Relaxed structures: amorphous La65Ti27Hf8 oxide

A learned potential made each cell by melting and quenching, and DFT then relaxed it at 0 K.

A cell of the glass, with its volume free (Hf3La24O62Ti10), relaxed in r2SCAN+rVV10:
99
Lattice="11.3994 0 0 0 11.3994 0 0 0 11.3994" pbc="T T T"
La 3.317 8.194 0.165
La 9.175 0.513 0.332
O 0.112 1.359 0.434
La 9.437 5.573 0.355
La 2.249 0.477 0.483
O 0.311 4.723 0.599
O 9.473 3.085 0.933
O 6.755 4.595 0.862
O 5.441 7.422 0.966
O 10.174 9.787 1.115
O 5.381 1.89 1.376
O 3.622 10.152 1.58
La 4.269 4.592 1.808
O 2.597 2.399 1.935
O 7.246 9.279 1.883
O 8.399 6.947 2.041
La 0.767 6.656 2.347
O 8.007 0.72 2.398
La 0.161 3.057 2.35
La 7.785 3.056 2.404
O 2.691 7.93 2.517
La 5.882 11.115 2.501
Hf 9.124 9.009 2.604
Hf 6.325 7.409 2.727
O 2.16 5.026 3.029
O 10.476 5.166 3.197
Ti 3.361 9.406 3.253
O 5.384 5.841 3.485
O 10.501 7.8 3.535
Ti 3.206 2.028 3.604
O 3.405 0.162 3.694
O 5.072 8.861 3.667
O 9.784 2.431 3.818
O 4.399 3.351 3.933
Ti 9.1 6.324 3.973
O 8.064 4.781 4.104
O 7.673 7.721 4.31
O 9.275 9.95 4.334
O 1.676 2.445 4.506
O 2.145 9.374 4.76
O 6.37 11.171 4.847
La 8.678 0.632 4.923
La 2.536 4.77 5.274
La 10.071 3.912 5.607
La 6.205 4.582 5.574
O 9.672 6.42 5.712
La 2.094 0.16 5.841
La 10.767 8.742 5.837
O 6.736 2.192 5.888
O 11.183 11.22 5.926
O 1.372 7.013 6.038
La 6.267 8.809 5.992
O 3.874 1.685 6.104
Ti 5.477 0.79 6.301
Ti 2.591 8.369 6.286
O 4.187 7.652 6.525
O 4.527 10.479 6.634
O 9.83 1.924 6.817
O 0.693 4.557 6.753
O 8.235 4.234 7.019
O 4.119 4.55 6.95
O 6.491 6.451 6.984
O 7.786 11.337 7.231
O 2.011 9.561 7.472
Ti 10.859 0.61 7.613
Ti 0.639 6.115 7.79
O 10.864 7.517 7.942
O 7.835 8.659 7.922
O 1.123 1.209 7.975
O 10.369 10.121 8.067
O 5.481 1.126 8.168
La 7.771 2.244 8.18
La 8.584 6.276 8.167
La 3.527 2.726 8.401
Ti 8.567 10.221 8.401
La 4.756 6.277 8.527
O 2.18 6.405 8.765
La 3.906 10.466 8.892
O 9.813 1.076 9.26
O 11.204 5.284 9.292
O 5.309 3.87 9.531
O 4.839 8.54 9.649
O 8.583 4.276 9.837
O 1.895 3.514 9.937
O 6.736 6.154 9.908
La 11.045 2.915 10.03
La 11.085 8.868 10.188
O 8.48 10.225 10.205
O 3.818 1.153 10.302
Ti 6.808 4.359 10.467
Hf 1.573 5.425 10.542
O 9.244 7.428 10.462
O 2.053 9.992 10.493
O 7.169 2.162 10.605
La 6.982 8.462 10.875
Ti 5.587 1.329 11.051
O 5.98 11.022 11.293
O 3.33 5.751 11.383
O 0.942 7.298 11.383

A cell of the glass, with its volume free (Hf3La24O62Ti10), relaxed in r2SCAN+rVV10:
99
Lattice="11.3372 0 0 0 11.3372 0 0 0 11.3372" pbc="T T T"
La 8.158 5.612 0.037
O 3.786 4.776 0.27
O 3.342 1.837 0.833
La 1.711 3.837 0.818
O 7.695 3.573 0.916
O 0.042 8.492 0.879
O 7.325 9.326 0.902
O 6.41 6.712 0.986
O 0.28 1.78 1.078
Hf 4.388 6.433 1.245
La 4.527 10.887 1.173
O 1.915 10.292 1.382
O 6.435 1.007 1.45
O 2.479 7.027 1.636
O 4.826 8.634 1.575
Hf 8.109 11.096 1.733
O 10.375 4.428 1.892
O 8.907 1.559 2.085
O 9.011 6.724 2.052
La 0.215 6.673 2.151
O 5.525 3.451 2.267
O 9.921 10.24 2.271
Ti 7.145 2.604 2.43
Ti 0.457 10.025 2.472
La 6.936 7.902 2.963
La 10.874 2.232 3.194
O 4.786 6.456 3.217
O 1.695 3.542 3.287
Ti 9.141 5.226 3.254
O 4.125 10.82 3.342
La 3.898 2.357 3.446
O 7.498 10.21 3.528
O 8.404 3.528 3.623
La 3.295 8.533 3.6
O 0.751 8.594 3.572
O 0.605 0.034 3.797
O 6.563 1.816 4.199
O 10.567 5.582 4.316
O 7.871 6.118 4.416
O 5.272 8.477 5.048
La 9.509 10.223 4.971
O 9.648 1.256 5.112
La 5.743 10.858 5.111
O 3.883 3.98 5.193
Hf 8.128 2.429 5.402
La 1.708 4.742 5.443
La 5.397 5.837 5.405
O 3.89 1.109 5.473
O 2.862 6.805 5.781
O 9.711 7.981 5.819
O 2.571 9.44 5.822
La 1.793 0.296 5.973
Ti 9.368 6.143 6.029
O 8.861 4.106 6.178
O 7.703 10.414 6.455
O 1.701 2.768 6.824
La 0.673 8.006 6.842
O 11.266 10.339 6.845
Ti 3.831 8.413 6.86
O 7.03 2.013 7.049
O 10.96 5.888 6.981
La 4.606 2.453 7.152
O 8.032 6.379 7.258
O 5.537 4.522 7.367
O 5.178 7.228 7.441
O 4.834 10 7.37
La 7.24 8.467 7.737
La 7.716 4.18 8.249
O 2.702 0.445 8.305
O 2.724 8.175 8.291
O 1.643 5.126 8.446
Ti 10.597 10.799 8.516
Ti 1.796 3.311 8.581
O 9.989 1.098 8.751
O 9.121 9.781 8.756
La 7.505 0.401 8.872
Ti 4.164 10.851 8.928
O 3.507 3.303 9.13
La 4.256 5.72 9.055
O 11.252 7.556 9.211
O 5.171 0.982 9.29
Ti 11.329 5.761 9.344
O 9.752 4.859 9.671
O 5.937 9.748 9.837
O 7.616 2.418 9.856
O 0.789 2.829 10.003
O 6.229 4.898 10.043
O 0.264 10.271 9.953
O 7.602 7.667 10.097
O 3.322 10.295 10.469
O 4.436 7.428 10.683
La 1.92 8.351 10.758
La 1.642 0.65 10.878
O 0.751 5.803 11.015
Ti 6.148 8.367 11.031
La 9.537 9.056 10.988
La 9.62 2.299 11.082
La 5.433 2.944 11.112
O 8.814 11.324 11.137

A cell of the glass, with its volume free (Hf3La24O62Ti10), relaxed in r2SCAN+rVV10:
99
Lattice="11.3812 0 0 0 11.3812 0 0 0 11.3812" pbc="T T T"
O 10.073 4.307 0.006
O 10.555 7.124 0.019
O 1.851 8.18 0.007
La 4.799 0.339 0.118
O 4.154 5.156 0.198
O 9.954 10.211 0.155
O 7.312 11.276 0.209
La 8.358 5.953 0.302
La 0.409 0.388 0.507
Ti 4.572 7.082 0.726
Ti 8.273 9.842 0.705
Ti 0.698 6.8 0.828
Hf 2.249 4.043 0.896
O 5.388 2.593 1.032
O 2.727 11.371 1.044
O 6.209 6.692 1.306
O 4.821 9.18 1.321
O 9.758 1.598 1.359
O 0.989 2.508 1.505
Hf 10.487 3.398 1.712
O 0.639 5.101 1.942
O 3.411 6.902 2.133
O 8.488 4.162 2.206
La 2.407 9.306 2.156
La 7.548 1.813 2.354
O 5.725 0.26 2.477
O 3.28 3.986 2.52
O 0.726 7.665 2.494
O 7.573 9.573 2.457
O 8.976 7.192 2.638
La 5.44 4.912 2.798
Ti 5.618 9.86 2.798
O 0.59 10.725 2.871
La 3.823 1.659 3.268
O 5.787 2.839 3.705
Ti 7.703 7.944 3.685
O 3.905 10.359 3.721
O 10.54 3.31 3.808
La 1.957 5.828 3.858
La 9.391 5.308 4.094
O 5.916 8.664 4.183
La 0.483 1.387 4.294
O 7.09 6.33 4.374
La 11.022 9.175 4.393
O 4.105 5.483 4.581
O 7.868 1.64 4.657
O 2.342 2.789 4.659
O 2.317 8.312 5.054
O 8.725 8.568 5.093
O 11.34 6.649 5.309
O 10.269 11.238 5.343
Ti 3.228 9.897 5.378
Ti 6.25 2.297 5.51
O 4.698 1.339 5.606
O 1.986 11.125 5.677
La 5.033 7.086 5.818
O 5.717 3.863 6.283
O 8.822 4.703 6.291
La 9.397 2.424 6.407
La 3.277 3.593 6.512
La 8.322 10.597 6.542
O 0.208 2.092 6.553
O 4.503 9.592 6.628
O 2.704 6.019 6.819
Hf 1.14 7.386 6.857
O 0.036 9.088 6.854
La 9.09 6.922 7.012
O 7.046 1.56 7.125
La 0.53 0.059 7.6
O 6.465 6.838 7.581
La 4.887 0.377 7.829
O 9.61 0.23 8.123
O 2.788 1.476 8.075
O 8.641 8.824 8.136
La 6.972 4.497 8.248
O 11.281 6.666 8.247
O 2.336 8.205 8.441
O 1.717 4.009 8.544
O 6.795 10.713 8.591
O 8.935 3.092 8.654
O 4.628 4.232 8.963
O 8.736 5.994 9.238
La 6.406 8.572 9.186
La 10.728 4.508 9.278
La 3.084 5.915 9.319
Ti 2.057 2.461 9.382
La 8.064 1.161 9.592
La 10.388 8.697 9.669
O 4.001 10.333 9.686
O 0.461 1.819 9.835
O 5.652 1.831 9.81
O 1.041 10.247 9.793
Ti 2.56 9.212 9.904
O 4.4 7.672 10.346
Ti 5.197 3.512 10.749
O 6.791 4.312 10.697
O 3.075 2.725 10.923
O 1.454 5.448 10.97
O 7.956 8.464 10.976

A cell of the glass, with its volume free (Hf3La24O62Ti10), relaxed in r2SCAN+rVV10:
99
Lattice="11.522 0 0 0 11.522 0 0 0 11.522" pbc="T T T"
O 1.526 1.542 0.094
La 2.898 10.643 0.222
O 7.588 2.357 0.296
O 9.932 6.951 0.294
O 2.973 3.785 0.401
O 2.361 8.362 0.374
O 4.46 1.037 0.557
O 5.524 6.522 0.734
La 6.369 11.157 0.679
O 7.034 8.739 0.772
O 1.258 6.295 1.349
La 11.012 11.508 1.286
O 8.37 4.862 1.648
Ti 8.295 3.019 1.857
La 3.568 5.613 1.866
O 4.473 10.023 1.987
O 10.018 2.348 2.08
O 4.925 3.531 2.105
Ti 1.654 8.27 2.142
La 2.928 2.088 2.152
La 10.7 5.944 2.229
O 1.507 10.16 2.278
La 7.016 7.118 2.63
O 9.663 10.547 2.848
O 11.509 7.989 2.884
O 0.75 1.212 3.015
O 6.58 11.408 3.001
O 2.906 7.535 3.209
O 7.392 2.522 3.268
Ti 11.156 2.528 3.721
O 5.333 5.937 3.686
O 9.042 6.877 3.733
Hf 4.896 10.635 3.741
O 2.77 4.136 3.821
O 11.416 4.335 3.896
O 3.712 0.735 3.957
La 8.409 0.413 4.236
La 5.396 3.624 4.408
O 6.255 8.827 4.398
La 10.265 8.87 4.609
O 9.757 2.261 4.781
La 1.648 11.026 4.758
La 4.213 7.448 5.127
O 3.709 9.755 5.167
La 9.345 5.009 5.27
O 0.842 2.346 5.354
Ti 1.812 3.891 5.355
O 7.311 4.189 5.474
O 10.4 11.052 5.548
O 0.98 8.667 5.667
Ti 6.909 9.181 6.093
O 7.024 10.999 6.185
O 8.501 8.462 6.287
O 3.188 3.354 6.415
O 1.249 5.231 6.622
O 10.676 6.876 6.573
Ti 1.093 7.334 6.833
La 10.635 1.336 6.919
O 1.338 0.069 6.978
O 9.729 3.645 7.021
O 5.227 5.414 7.031
O 2.955 7.152 7.036
O 5.651 1.971 7.123
O 5.793 8.25 7.215
O 8.082 6.109 7.627
La 7.382 3.561 7.66
Ti 6.409 0.521 7.809
La 3.135 1.235 7.832
O 8.261 1.301 7.875
Ti 9.473 7.357 7.88
O 4.875 11.056 7.939
La 3.267 4.98 8.162
Hf 6.199 6.521 8.352
O 1.069 8.069 8.509
La 3.769 9.098 8.514
La 11.164 4.261 8.6
O 9.668 8.959 8.716
O 1.16 2.5 8.822
La 0.23 10.379 8.847
O 10.393 0.678 9.312
O 10.173 6.299 9.278
O 2.459 10.766 9.446
O 4.629 7.068 9.542
O 3.632 2.849 9.563
O 6.399 4.763 9.554
O 6.62 0.889 9.722
O 9.17 3.372 9.805
Hf 8.643 1.363 9.995
O 1.461 4.887 10.009
O 7.265 7.487 9.973
Ti 2.01 2.971 10.514
O 4.943 9.527 10.703
La 8.376 5.358 10.782
La 0.691 7.138 10.751
La 9.098 9.019 11.001
Ti 5.768 7.913 11.079
O 11.372 9.699 11.117
La 5.3 3.057 11.282
O 8.752 11.374 11.423

A cell of the glass, with its volume free (Hf3La24O62Ti10), relaxed in r2SCAN+rVV10:
99
Lattice="11.4469 0 0 0 11.4469 0 0 0 11.4469" pbc="T T T"
La 7.046 0.03 0.13
La 2.734 4.964 0.091
La 11.089 1.397 0.195
Ti 6.015 4.192 0.535
O 5.535 9.54 0.557
Ti 1.274 9.39 0.72
O 2.317 7.595 0.846
O 7.703 3.888 0.899
O 2.766 10.391 0.929
O 11.289 10.556 0.904
O 1.864 2.803 1.045
O 8.413 9.6 1.001
O 10.643 3.601 1.099
La 7.011 7.736 1.111
O 8.847 1.035 1.221
O 5.468 5.786 1.185
O 4.667 3.174 1.255
O 9.084 6.528 1.355
O 5.405 0.719 1.664
O 0.002 8.131 1.767
O 1.862 5.399 2.462
Ti 1.46 7.25 2.529
Hf 0.708 3.42 2.562
La 8.877 2.882 2.704
O 11.177 1.666 2.794
La 4.631 10.153 2.777
La 9.661 10.634 2.789
Ti 4.979 2.101 2.888
O 5.68 7.927 3.032
Hf 9.888 6.716 3.17
La 4.295 6.035 3.308
O 2.782 8.225 3.332
O 10.672 4.717 3.455
O 3.984 0.857 3.802
O 9.103 8.541 3.781
O 6.509 2.484 3.857
O 4.263 3.595 3.926
O 6.787 10.492 4.028
O 0.277 7.181 4.191
O 9.033 1.122 4.297
O 1.293 3.014 4.527
O 8.596 6.137 4.541
O 11.354 10.394 4.638
O 5.92 5.598 4.985
La 6.825 8.366 4.965
La 11.131 1.155 5.247
Ti 5.665 3.865 5.264
O 2.961 6.144 5.307
La 0.566 5.107 5.453
La 7.211 0.708 5.57
La 2.381 8.7 5.633
La 3.08 1.802 5.725
O 4.705 9.21 5.728
La 10.3 8.716 5.941
O 7.048 3.322 6.377
O 4.314 3.716 6.583
O 2.82 10.839 6.554
La 8.396 5.48 6.7
O 9.517 10.951 6.739
O 10.161 3.378 6.837
O 5.099 0.958 6.913
O 10.68 6.4 6.879
Ti 3.518 5.794 6.996
O 1.175 1.534 7.144
O 7.955 7.825 7.153
O 0.622 8.929 7.342
O 6.894 10.324 7.341
Hf 4.661 10.474 7.389
O 1.929 4.995 7.498
O 2.991 7.402 7.604
O 5.4 5.805 7.753
O 8.093 1.411 8.319
Ti 9.289 2.89 8.339
Ti 8.815 11.166 8.366
La 5.682 2.813 8.507
Ti 7.055 8.729 8.477
La 1.261 10.948 8.461
O 5.256 8.736 8.553
La 0.766 6.941 8.724
O 8.366 4.319 8.848
La 1.277 3.143 8.869
O 3.599 10.761 9.159
O 10.269 11.18 9.447
Ti 5.569 6.211 9.473
O 8.034 9.881 9.589
O 10.44 2.829 9.719
O 3.393 3.246 9.836
O 10.21 7.064 9.891
O 6.94 7.358 9.993
O 1.43 1.124 10.138
O 3.946 6.546 10.144
O 5.933 4.55 10.187
O 5.692 1.384 10.26
O 0.846 5.089 10.305
O 1.152 9.108 10.36
La 3.847 8.897 10.552
La 9.957 9.042 10.852
La 9.758 5.035 10.958
La 3.523 1.306 11.224

A cell of the glass, with its volume free (Hf3La24O62Ti10), relaxed in r2SCAN+rVV10:
99
Lattice="11.3531 0 0 0 11.3531 0 0 0 11.3531" pbc="T T T"
La 3.109 9.567 0.006
O 8.835 7.831 0.278
Hf 0.402 1.455 0.617
O 10.513 3.076 0.911
La 6.292 4.292 0.932
La 6.207 0.513 1.21
O 7.972 2.045 1.192
La 6.923 8.312 1.352
O 10.159 10.124 1.379
O 1.472 0.049 1.615
O 3.037 4.602 1.564
La 0.666 4.676 1.89
O 5.866 6.374 1.984
O 10.422 6.256 2.081
La 0.127 8.358 2.11
O 4.694 10.219 2.22
O 5.528 2.48 2.282
O 10.441 0.955 2.572
Hf 9.211 2.738 2.608
O 2.585 8.528 2.606
O 8.025 4.429 2.747
O 7.494 10.489 2.689
O 1.149 2.532 2.966
Ti 9.285 10.411 3.021
La 3.493 2.727 3.147
La 3.979 6.438 3.225
O 9.326 8.599 3.293
Ti 3.324 10.074 3.334
Ti 0.727 0.467 3.365
O 2.644 0.434 3.841
O 10.548 3.966 3.865
O 0.344 10.144 3.899
La 8.963 6.41 4.082
O 8.376 1.981 4.238
O 1.779 5.445 4.156
O 4.533 4.441 4.345
O 6.687 7.902 4.268
La 6.615 3.455 4.592
Ti 0.633 3.114 4.81
O 11.089 7.215 4.936
O 4.046 9.818 4.944
O 9.135 10.732 4.929
La 6.614 10.355 5.059
O 0.211 1.391 5.191
O 5.359 1.246 5.296
O 2.418 2.995 5.343
Ti 0.854 6.003 5.593
O 4.426 6.881 5.568
O 7.09 5.568 5.922
Ti 6.221 7.205 5.852
La 10.739 9.397 6.028
La 2.969 0.836 6.158
O 8.787 7.799 6.285
La 9.258 1.379 6.413
O 0.32 4.373 6.365
La 3.596 4.765 6.729
O 7.273 2.899 6.804
O 1.915 6.754 6.879
O 5.959 8.743 6.89
La 3.547 8.691 7.002
O 7.356 0.023 7.073
O 1.574 10.324 7.09
Hf 5.948 1.483 7.304
O 4.33 2.744 7.546
O 4.489 11.281 7.786
O 10.429 10.987 7.902
Ti 9.102 7.523 8.041
O 1.492 1.599 8.068
O 5.085 6.161 8.222
O 9.652 2.673 8.366
O 10.796 8.111 8.372
La 7.064 4.641 8.492
Ti 0.809 11.321 8.494
O 9.057 5.828 8.742
La 0.267 3.556 8.848
O 8.161 8.693 8.994
O 2.435 4.561 9.071
La 6.297 10.149 9.158
O 6.337 1.564 9.304
O 3.393 8.293 9.251
La 1.363 7.009 9.458
La 3.635 1.513 9.629
O 1.923 10.984 9.907
Ti 4.906 6.914 9.957
La 8.561 1.74 10.255
O 10.857 0.761 10.394
O 6.38 6.052 10.54
La 9.872 9.649 10.468
O 7.934 3.962 10.568
O 4.497 3.522 10.745
O 0.314 5.29 10.731
Ti 2.987 4.396 10.923
O 3.452 6.246 10.905
O 5.422 8.539 10.858
O 7.758 10.829 10.87
O 4.615 11.281 10.908
O 1.777 2.714 11.139
La 9.383 5.697 11.204
O 0.814 8.442 11.188
